Relaxed structures from a DFT study of these cases:
- W in place of one Ta atom 1.3 Å below the Al-terminated Al3Ta(110) surface
- W in place of one Ta atom 4.0 Å below the Al-terminated Al3Ta(110) surface

They can include metastable forms, forms that only their symmetry keeps from distorting, and reference structures, such as a clean host or a free molecule. Many lattices were held, and may come from another functional. Learned potentials proposed many of the starting structures, and made any amorphous part.

A slab (42 Al, 11 Ta and 1 W atoms), relaxed in rev-vdW-DF2 with the first 18 atoms held:
54
Lattice="8.5481 0 0 -4.2741 8.1571 0 0 0 24.4" pbc="T T F"
Al 2.137 1.359 5.5
Al 6.411 1.359 5.5
Al -2.137 4.079 5.5
Al 2.137 4.079 5.5
Al -2.137 6.798 5.5
Al 2.137 6.798 5.5
Ta 0 0 6.859
Al 4.274 0 6.859
Al 0 2.719 6.859
Ta 4.274 2.719 6.859
Ta 0 5.438 6.859
Al 4.274 5.438 6.859
Al 2.137 1.359 8.219
Al 6.411 1.359 8.219
Al -2.137 4.079 8.219
Al 2.137 4.079 8.219
Al -2.137 6.798 8.219
Al 2.137 6.798 8.219
Al 0 -0.001 9.588
Ta 0 2.72 9.609
Al 4.274 2.72 9.588
Al 0.001 5.438 9.591
Ta 4.274 5.438 9.61
Ta 0 8.156 9.609
Al 2.137 1.359 10.939
Al 6.411 1.359 10.939
Al 2.138 4.078 10.942
Al 6.41 4.078 10.942
Al -2.138 6.798 10.942
Al 2.138 6.798 10.942
Ta 0 0 12.31
Al 4.275 -0.001 12.314
Al 0.001 2.719 12.314
Ta 4.274 2.718 12.31
Ta 0 5.438 12.319
Al 4.274 5.438 12.319
Al 2.137 1.359 13.642
Al 6.411 1.359 13.642
Al -2.14 4.082 13.639
Al 2.139 4.082 13.64
Al -2.14 6.793 13.639
Al 2.139 6.793 13.64
W 4.274 5.437 14.941
Ta 4.274 0 15.017
Ta 0 2.718 15.016
Al 4.274 2.734 15.211
Al 4.273 8.14 15.211
Al 0 5.437 15.271
Al 2.136 1.359 16.276
Al 6.411 1.359 16.276
Al 2.161 4.099 16.272
Al 6.386 4.099 16.271
Al -2.162 6.775 16.271
Al 2.161 6.775 16.272

A slab (42 Al, 11 Ta and 1 W atoms), relaxed in rev-vdW-DF2 with the first 18 atoms held:
54
Lattice="8.5481 0 0 -4.2741 8.1571 0 0 0 24.4" pbc="T T F"
Al 2.137 1.359 5.5
Al 6.411 1.359 5.5
Al -2.137 4.079 5.5
Al 2.137 4.079 5.5
Al -2.137 6.798 5.5
Al 2.137 6.798 5.5
Ta 0 0 6.859
Al 4.274 0 6.859
Al 0 2.719 6.859
Ta 4.274 2.719 6.859
Ta 0 5.438 6.859
Al 4.274 5.438 6.859
Al 2.137 1.359 8.219
Al 6.411 1.359 8.219
Al -2.137 4.079 8.219
Al 2.137 4.079 8.219
Al -2.137 6.798 8.219
Al 2.137 6.798 8.219
Al 0 0 9.603
Ta 4.274 0 9.613
Ta 0 2.714 9.609
Al 4.275 2.722 9.585
Al 0.001 5.435 9.585
Ta 4.274 5.443 9.609
Al 2.135 1.357 10.938
Al 6.413 1.357 10.938
Al -2.137 4.078 10.939
Al 2.137 4.078 10.939
Al -2.139 6.8 10.938
Al 2.139 6.8 10.938
W 0 0 12.295
Al 4.274 0 12.303
Al 0 2.702 12.306
Ta 4.274 2.713 12.302
Ta 0 5.443 12.302
Al 4.274 5.454 12.306
Al 2.128 1.353 13.632
Al 6.419 1.354 13.633
Al -2.137 4.078 13.633
Al 2.137 4.078 13.633
Al -2.146 6.803 13.632
Al 2.145 6.803 13.633
Ta 4.274 -0.001 14.99
Ta 0 2.719 15.001
Ta 4.274 5.437 15.001
Al 0 -0.001 15.208
Al 4.274 2.716 15.23
Al 0 5.44 15.23
Al 2.135 1.356 16.267
Al 6.412 1.356 16.267
Al -2.137 4.078 16.27
Al 2.137 4.078 16.27
Al -2.139 6.8 16.267
Al 2.138 6.8 16.267
